Relaxed crystal structures

TaSe2 (P63/mmc), relaxed in vdW-DF-cx:
{"group": "P6_3/mmc", "cell": {"a": 3.425, "c": 12.862}, "sites": [["Ta", "2c", "1/3", "2/3", 0.25], ["Se", "4f", "1/3", "2/3", 0.6193]]}

TaSeCl (C2/m), relaxed in vdW-DF-cx:
{"group": "C2/m", "cell": {"a": 13.918, "b": 3.284, "c": 6.022, "beta": 110.01}, "sites": [["Ta", "4i", 0.2451, 0, 0.8055], ["Se", "4i", 0.3978, 0, 0.1945], ["Cl", "4i", 0.8517, 0, 0.6586]]}

TaSeBr (C2/m), relaxed in vdW-DF-cx:
{"group": "C2/m", "cell": {"a": 14.418, "b": 3.365, "c": 6.196, "beta": 113.35}, "sites": [["Ta", "4i", 0.2447, 0, 0.8101], ["Se", "4i", 0.3946, 0, 0.2117], ["Br", "4i", 0.8594, 0, 0.679]]}

TaSeI (C2/m), relaxed in vdW-DF-cx:
{"group": "C2/m", "cell": {"a": 14.597, "b": 3.561, "c": 6.397, "beta": 115.08}, "sites": [["Ta", "4i", 0.2431, 0, 0.8167], ["Se", "4i", 0.3914, 0, 0.2233], ["I", "4i", 0.8675, 0, 0.6945]]}

TaSeCl (P21/m), relaxed in vdW-DF-cx:
{"group": "P2_1/m", "cell": {"a": 6.718, "b": 3.289, "c": 6.029, "beta": 96.37}, "sites": [["Ta", "2e", 0.9914, 0.25, 0.8085], ["Se", "2e", 0.2884, 0.25, 0.1154], ["Cl", "2e", 0.8002, 0.25, 0.3985]]}

TaSeCl (Pmn21), relaxed in vdW-DF-cx:
{"group": "Pmn2_1", "cell": {"a": 3.282, "b": 6.018, "c": 13.095}, "sites": [["Ta", "2a", 0, 0.5678, 0.9951], ["Ta", "2a", 0, 0.051, 0.5049], ["Se", "2a", 0, 0.8357, 0.1477], ["Se", "2a", 0, 0.319, 0.3522], ["Cl", "2a", 0, 0.1804, 0.8984], ["Cl", "2a", 0, 0.6636, 0.6016]]}

TaSeCl (F-43m), relaxed in vdW-DF-cx:
{"group": "F-43m", "cell": {"a": 10.108}, "sites": [["Ta", "16e", 0.104, 0.104, 0.104], ["Se", "16e", 0.8605, 0.8605, 0.8605], ["Cl", "16e", 0.3651, 0.3651, 0.3651]]}

TaSeCl (P31m), relaxed in vdW-DF-cx:
{"group": "P31m", "cell": {"a": 5.941, "c": 6.326}, "sites": [["Ta", "3c", 0.2759, 0, 0.5], ["Se", "3c", 0.65, 0, 0.2419], ["Cl", "1a", 0, 0, 0.7905], ["Cl", "2b", "1/3", "2/3", 0.7368]]}

TaSeBr (C2/m), no spin, relaxed in vdW-DF-cx:
{"group": "C2/m", "cell": {"a": 14.419, "b": 3.365, "c": 6.197, "beta": 113.38}, "sites": [["Ta", "4i", 0.2448, 0, 0.3103], ["Se", "4i", 0.3947, 0, 0.7121], ["Br", "4i", 0.1406, 0, 0.8209]]}

TaSeBr (Pmn21), relaxed in vdW-DF-cx:
{"group": "Pmn2_1", "cell": {"a": 3.366, "b": 6.19, "c": 13.284}, "sites": [["Ta", "2a", 0, 0.6197, 0.9947], ["Ta", "2a", 0, 0.0103, 0.5049], ["Se", "2a", 0, 0.884, 0.1439], ["Se", "2a", 0, 0.2748, 0.3557], ["Br", "2a", 0, 0.2274, 0.8909], ["Br", "2a", 0, 0.6172, 0.6091]]}

TaSeBr (R3m), relaxed in vdW-DF-cx:
{"group": "R3m", "cell": {"a": 7.202, "c": 18.469}, "sites": [["Ta", "3a", 0, 0, 0.1085], ["Ta", "9b", 0.1294, 0.8706, 0.9638], ["Se", "3a", 0, 0, 0.8576], ["Se", "9b", 0.8208, 0.1792, 0.0491], ["Br", "3a", 0, 0, 0.367], ["Br", "9b", 0.4955, 0.5045, 0.8784]]}
